Relaxed structures: R-3c Zr3O(0001) on P63/mmc Hf(0001)

1 cell of Zr3O(0001) on 3 of Hf(0001), with [1-210] along [1-100]; the film is strained by −2.3% and −2.3% in the plane and +1.9% along its normal. The learned potential PET-MAD placed the film on the substrate, for up to three pairs of terminations. DFT then relaxed up to 6 Å on each side of the interface, with the rest of the substrate held and the rest of the film rigid, and the same atoms of each slab alone.

The interface (15 Hf, 5 O and 15 Zr atoms), relaxed in r2SCAN+rVV10:
35
Lattice="0 5.5126 0 -4.7741 -2.7563 0 0 0 38.4" pbc="T T F"
Hf -3.186 -1.838 7.166
Hf -1.595 0.919 7.166
Hf -0.003 3.675 7.166
Hf -3.183 1.836 9.587
Hf -0.001 1.836 9.587
Hf -1.592 4.593 9.587
Hf -3.183 -1.837 12.15
Hf -1.591 0.919 12.15
Hf 0 3.675 12.15
Hf -3.188 1.839 14.64
Hf -0.003 1.843 14.641
Hf -1.594 4.591 14.642
Hf -4.769 0.914 17.166
Hf -1.592 0.916 17.166
Hf -3.182 3.672 17.164
Zr -1.584 -0.912 19.713
Zr -3.191 1.848 19.711
Zr -0.006 1.83 19.71
O 0 0.002 21.041
Zr -3.212 -1.823 22.367
Zr -4.743 0.942 22.367
Zr -1.586 0.886 22.366
O -3.182 0.003 23.676
Zr -1.621 -0.935 24.995
Zr -3.15 1.822 24.996
Zr 0 1.878 24.996
O -1.593 2.758 26.315
Zr -1.55 0.939 27.618
Zr -3.182 3.637 27.622
Zr -0.032 3.698 27.619
O -0.001 0 28.896
Zr -4.72 -0.912 30.198
Zr -1.624 -0.873 30.205
Zr -3.196 1.796 30.199
O -3.185 0.002 31.235

The strained slab of R-3c Zr3O(0001) alone (5 O and 15 Zr atoms), relaxed in r2SCAN+rVV10:
20
Lattice="0 5.5126 0 -4.7741 -2.7563 0 0 0 25.6" pbc="T T F"
Zr -3.196 1.844 7.068
Zr -0.01 1.808 7.064
Zr -1.562 4.596 7.074
O -4.772 2.752 8.373
Zr -3.207 -1.813 9.63
Zr -4.73 0.926 9.637
Zr -1.596 0.88 9.635
O -3.178 -0.003 10.961
Zr -4.771 -0.884 12.295
Zr -3.148 1.816 12.296
Zr -1.618 4.572 12.294
O -1.59 2.752 13.615
Zr -1.547 0.933 14.918
Zr -3.179 3.631 14.921
Zr -0.029 3.692 14.918
O -4.772 2.75 16.195
Zr -4.717 -0.918 17.497
Zr -1.621 -0.878 17.504
Zr -3.193 1.79 17.499
O -3.182 -0.004 18.534

The interface (15 Hf, 5 O and 15 Zr atoms), relaxed in r2SCAN+rVV10:
35
Lattice="0 5.5126 0 -4.7741 -2.7563 0 0 0 38.4" pbc="T T F"
Hf -3.186 -1.838 7.654
Hf -1.595 0.919 7.654
Hf -0.003 3.675 7.654
Hf -3.183 1.836 10.075
Hf -0.001 1.836 10.075
Hf -1.592 4.593 10.075
Hf -3.183 -1.837 12.637
Hf -1.591 0.919 12.637
Hf 0 3.675 12.637
Hf -4.774 -0.919 15.147
Hf -1.594 -0.916 15.145
Hf -3.183 1.834 15.148
Hf -4.773 0.921 17.642
Hf -1.583 0.911 17.643
Hf -3.18 3.667 17.64
O -4.769 2.753 18.915
Zr -4.742 -0.939 20.267
Zr -1.583 -0.89 20.266
Zr -3.207 1.823 20.266
O -3.176 -0.003 21.571
Zr -4.767 0.881 22.89
Zr -1.615 0.936 22.89
Zr -3.142 3.691 22.893
O -1.581 2.755 24.208
Zr -0.02 1.817 25.531
Zr -3.174 1.873 25.533
Zr -1.55 4.573 25.533
O -4.767 2.756 26.85
Zr -3.205 -1.817 28.153
Zr -4.723 0.932 28.152
Zr -1.586 0.877 28.16
O -3.175 -0.005 29.419
Zr -4.747 -0.912 30.758
Zr -3.177 1.807 30.762
Zr -1.595 4.588 30.754

The strained slab of R-3c Zr3O(0001) alone (5 O and 15 Zr atoms), relaxed in r2SCAN+rVV10:
20
Lattice="0 5.5126 0 -4.7741 -2.7563 0 0 0 25.6" pbc="T T F"
O -4.752 2.747 7.014
Zr -1.552 -0.869 8.048
Zr -4.731 -0.974 8.059
Zr -3.228 1.817 8.061
O -3.169 -0.009 9.38
Zr -4.764 0.881 10.645
Zr -1.598 0.924 10.647
Zr -3.14 3.678 10.646
O -1.577 2.749 11.97
Zr -0.016 1.812 13.302
Zr -3.169 1.869 13.303
Zr -1.545 4.568 13.304
O -4.763 2.751 14.621
Zr -3.2 -1.821 15.924
Zr -4.718 0.928 15.923
Zr -1.581 0.873 15.931
O -3.17 -0.009 17.19
Zr -4.742 -0.917 18.529
Zr -3.173 1.802 18.533
Zr -1.59 4.583 18.525
